Relaxed structures: Y2SbTe

In Y2SbTe, one Sb atom in 8 was replaced by Ge, As or Bi. All runs used one cell of 32 atoms, in which the atoms and the lattice relaxed.

Y2SbTe (P4/mmm), relaxed in BEEF-vdW (VASP):
{"group": "P4/mmm", "cell": {"a": 4.385, "c": 6.198}, "sites": [["Sb", "1b", 0, 0, 0.5], ["Te", "1c", 0.5, 0.5, 0], ["Y", "1a", 0, 0, 0], ["Y", "1d", 0.5, 0.5, 0.5]]}

Y2SbTe (P4/mmm), relaxed in HSE06 (our DFT code):
{"group": "P4/mmm", "cell": {"a": 4.356, "c": 6.155}, "sites": [["Sb", "1b", 0, 0, 0.5], ["Te", "1c", 0.5, 0.5, 0], ["Y", "1a", 0, 0, 0], ["Y", "1d", 0.5, 0.5, 0.5]]}

Y2SbTe (P4/mmm), relaxed in LDA (CP2K):
{"group": "P4/mmm", "cell": {"a": 4.272, "c": 6.037}, "sites": [["Sb", "1b", 0, 0, 0.5], ["Te", "1c", 0.5, 0.5, 0], ["Y", "1a", 0, 0, 0], ["Y", "1d", 0.5, 0.5, 0.5]]}

Ge substituting for Sb in Y2SbTe (P4/mmm), 1 in 8, relaxed in r2SCAN (our DFT code):
{"group": "I4/mmm", "cell": {"a": 12.34, "c": 12.325}, "sites": [["Ge", "2b", 0, 0, 0.5], ["Sb", "2a", 0, 0, 0], ["Sb", "4c", 0, 0.5, 0], ["Sb", "8h", 0.2499, 0.2499, 0], ["Te", "16n", 0, 0.25, 0.2499], ["Y", "4d", 0, 0.5, 0.25], ["Y", "4e", 0, 0, 0.2632], ["Y", "8f", 0.25, 0.25, 0.25], ["Y", "8i", 0, 0.2499, 0], ["Y", "8j", 0, 0.2387, 0.5]]}

Ge substituting for Sb in Y2SbTe (P4/mmm), 1 in 8, relaxed in PBEsol (our DFT code):
{"group": "I4/mmm", "cell": {"a": 12.167, "c": 12.149}, "sites": [["Ge", "2b", 0, 0, 0.5], ["Sb", "2a", 0, 0, 0], ["Sb", "4c", 0, 0.5, 0], ["Sb", "8h", 0.2499, 0.2499, 0], ["Te", "16n", 0, 0.25, 0.25], ["Y", "4d", 0, 0.5, 0.25], ["Y", "4e", 0, 0, 0.2619], ["Y", "8f", 0.25, 0.25, 0.25], ["Y", "8i", 0, 0.2499, 0], ["Y", "8j", 0, 0.2397, 0.5]]}

Ge substituting for Sb in Y2SbTe (P4/mmm), 1 in 8, relaxed in BEEF-vdW (VASP):
{"group": "I4/mmm", "cell": {"a": 12.373, "c": 12.358}, "sites": [["Ge", "2b", 0, 0, 0.5], ["Sb", "2a", 0, 0, 0], ["Sb", "4c", 0, 0.5, 0], ["Sb", "8h", 0.2499, 0.2499, 0], ["Te", "16n", 0, 0.2501, 0.2499], ["Y", "4d", 0, 0.5, 0.25], ["Y", "4e", 0, 0, 0.2637], ["Y", "8f", 0.25, 0.25, 0.25], ["Y", "8i", 0, 0.2499, 0], ["Y", "8j", 0, 0.2384, 0.5]]}

Ge substituting for Sb in Y2SbTe (P4/mmm), 1 in 8, relaxed in HSE06 (our DFT code):
{"group": "I4/mmm", "cell": {"a": 12.291, "c": 12.277}, "sites": [["Ge", "2b", 0, 0, 0.5], ["Sb", "2a", 0, 0, 0], ["Sb", "4c", 0, 0.5, 0], ["Sb", "8h", 0.2498, 0.2498, 0], ["Te", "16n", 0, 0.2501, 0.2499], ["Y", "4d", 0, 0.5, 0.25], ["Y", "4e", 0, 0, 0.2629], ["Y", "8f", 0.25, 0.25, 0.25], ["Y", "8i", 0, 0.2499, 0], ["Y", "8j", 0, 0.2389, 0.5]]}

Ge substituting for Sb in Y2SbTe (P4/mmm), 1 in 8, relaxed in LDA (CP2K):
{"group": "I4/mmm", "cell": {"a": 12.051, "c": 12.036}, "sites": [["Ge", "2b", 0, 0, 0.5], ["Sb", "2a", 0, 0, 0], ["Sb", "4c", 0, 0.5, 0], ["Sb", "8h", 0.2499, 0.2499, 0], ["Te", "16n", 0, 0.25, 0.25], ["Y", "4d", 0, 0.5, 0.25], ["Y", "4e", 0, 0, 0.2619], ["Y", "8f", 0.25, 0.25, 0.25], ["Y", "8i", 0, 0.2499, 0], ["Y", "8j", 0, 0.2399, 0.5]]}

As substituting for Sb in Y2SbTe (P4/mmm), 1 in 8, relaxed in r2SCAN (our DFT code):
{"group": "I4/mmm", "cell": {"a": 12.324, "c": 12.315}, "sites": [["As", "2b", 0, 0, 0.5], ["Sb", "2a", 0, 0, 0], ["Sb", "4c", 0, 0.5, 0], ["Sb", "8h", 0.2498, 0.2498, 0.5], ["Te", "16n", 0, 0.2498, 0.2502], ["Y", "4d", 0, 0.5, 0.25], ["Y", "4e", 0, 0, 0.2613], ["Y", "8f", 0.25, 0.25, 0.25], ["Y", "8i", 0, 0.25, 0], ["Y", "8j", 0, 0.2404, 0.5]]}

As substituting for Sb in Y2SbTe (P4/mmm), 1 in 8, relaxed in PBEsol (our DFT code):
{"group": "I4/mmm", "cell": {"a": 12.153, "c": 12.143}, "sites": [["As", "2b", 0, 0, 0.5], ["Sb", "2a", 0, 0, 0], ["Sb", "4c", 0, 0.5, 0], ["Sb", "8h", 0.2499, 0.2499, 0.5], ["Te", "16n", 0, 0.2499, 0.2501], ["Y", "4d", 0, 0.5, 0.25], ["Y", "4e", 0, 0, 0.2612], ["Y", "8f", 0.25, 0.25, 0.25], ["Y", "8i", 0, 0.2501, 0], ["Y", "8j", 0, 0.2404, 0.5]]}

As substituting for Sb in Y2SbTe (P4/mmm), 1 in 8, relaxed in BEEF-vdW (VASP):
{"group": "I4/mmm", "cell": {"a": 12.358, "c": 12.349}, "sites": [["As", "2b", 0, 0, 0.5], ["Sb", "2a", 0, 0, 0], ["Sb", "4c", 0, 0.5, 0], ["Sb", "8h", 0.2498, 0.2498, 0.5], ["Te", "16n", 0, 0.2498, 0.2501], ["Y", "4d", 0, 0.5, 0.25], ["Y", "4e", 0, 0, 0.2622], ["Y", "8f", 0.25, 0.25, 0.25], ["Y", "8i", 0, 0.25, 0], ["Y", "8j", 0, 0.2398, 0.5]]}

As substituting for Sb in Y2SbTe (P4/mmm), 1 in 8, relaxed in HSE06 (our DFT code):
{"group": "I4/mmm", "cell": {"a": 12.275, "c": 12.263}, "sites": [["As", "2b", 0, 0, 0.5], ["Sb", "2a", 0, 0, 0], ["Sb", "4c", 0, 0.5, 0], ["Sb", "8h", 0.2498, 0.2498, 0.5], ["Te", "16n", 0, 0.2499, 0.2501], ["Y", "4d", 0, 0.5, 0.25], ["Y", "4e", 0, 0, 0.2614], ["Y", "8f", 0.25, 0.25, 0.25], ["Y", "8i", 0, 0.25, 0], ["Y", "8j", 0, 0.2403, 0.5]]}

As substituting for Sb in Y2SbTe (P4/mmm), 1 in 8, relaxed in LDA (CP2K):
{"group": "I4/mmm", "cell": {"a": 12.039, "c": 12.031}, "sites": [["As", "2b", 0, 0, 0.5], ["Sb", "2a", 0, 0, 0], ["Sb", "4c", 0, 0.5, 0], ["Sb", "8h", 0.2499, 0.2499, 0.5], ["Te", "16n", 0, 0.2499, 0.2501], ["Y", "4d", 0, 0.5, 0.25], ["Y", "4e", 0, 0, 0.2611], ["Y", "8f", 0.25, 0.25, 0.25], ["Y", "8i", 0, 0.2501, 0], ["Y", "8j", 0, 0.2405, 0.5]]}

Bi substituting for Sb in Y2SbTe (P4/mmm), 1 in 8, relaxed in r2SCAN (our DFT code):
{"group": "I4/mmm", "cell": {"a": 12.385, "c": 12.377}, "sites": [["Bi", "2b", 0, 0, 0.5], ["Sb", "2a", 0, 0, 0], ["Sb", "4c", 0, 0.5, 0], ["Sb", "8h", 0.25, 0.25, 0.5], ["Te", "16n", 0, 0.2499, 0.2501], ["Y", "4d", 0, 0.5, 0.25], ["Y", "4e", 0, 0, 0.2467], ["Y", "8f", 0.25, 0.25, 0.25], ["Y", "8i", 0, 0.25, 0], ["Y", "8j", 0, 0.2529, 0.5]]}

Bi substituting for Sb in Y2SbTe (P4/mmm), 1 in 8, relaxed in PBEsol (our DFT code):
{"group": "I4/mmm", "cell": {"a": 12.213, "c": 12.204}, "sites": [["Bi", "2b", 0, 0, 0.5], ["Sb", "2a", 0, 0, 0], ["Sb", "4c", 0, 0.5, 0], ["Sb", "8h", 0.25, 0.25, 0.5], ["Te", "16n", 0, 0.2499, 0.2501], ["Y", "4d", 0, 0.5, 0.25], ["Y", "4e", 0, 0, 0.2466], ["Y", "8f", 0.25, 0.25, 0.25], ["Y", "8i", 0, 0.25, 0], ["Y", "8j", 0, 0.253, 0.5]]}

Bi substituting for Sb in Y2SbTe (P4/mmm), 1 in 8, relaxed in BEEF-vdW (VASP):
{"group": "I4/mmm", "cell": {"a": 12.422, "c": 12.414}, "sites": [["Bi", "2b", 0, 0, 0.5], ["Sb", "2a", 0, 0, 0], ["Sb", "4c", 0, 0.5, 0], ["Sb", "8h", 0.25, 0.25, 0.5], ["Te", "16n", 0, 0.2499, 0.2501], ["Y", "4d", 0, 0.5, 0.25], ["Y", "4e", 0, 0, 0.246], ["Y", "8f", 0.25, 0.25, 0.25], ["Y", "8i", 0, 0.25, 0], ["Y", "8j", 0, 0.2534, 0.5]]}

Bi substituting for Sb in Y2SbTe (P4/mmm), 1 in 8, relaxed in HSE06 (our DFT code):
{"group": "I4/mmm", "cell": {"a": 12.335, "c": 12.325}, "sites": [["Bi", "2b", 0, 0, 0.5], ["Sb", "2a", 0, 0, 0], ["Sb", "4c", 0, 0.5, 0], ["Sb", "8h", 0.25, 0.25, 0], ["Te", "16n", 0, 0.2499, 0.2501], ["Y", "4d", 0, 0.5, 0.25], ["Y", "4e", 0, 0, 0.2467], ["Y", "8f", 0.25, 0.25, 0.25], ["Y", "8i", 0, 0.25, 0], ["Y", "8j", 0, 0.2529, 0.5]]}

Bi substituting for Sb in Y2SbTe (P4/mmm), 1 in 8, relaxed in LDA (CP2K):
{"group": "I4/mmm", "cell": {"a": 12.096, "c": 12.089}, "sites": [["Bi", "2b", 0, 0, 0.5], ["Sb", "2a", 0, 0, 0], ["Sb", "4c", 0, 0.5, 0], ["Sb", "8h", 0.25, 0.25, 0.5], ["Te", "16n", 0, 0.25, 0.2501], ["Y", "4d", 0, 0.5, 0.25], ["Y", "4e", 0, 0, 0.2469], ["Y", "8f", 0.25, 0.25, 0.25], ["Y", "8i", 0, 0.25, 0], ["Y", "8j", 0, 0.2527, 0.5]]}
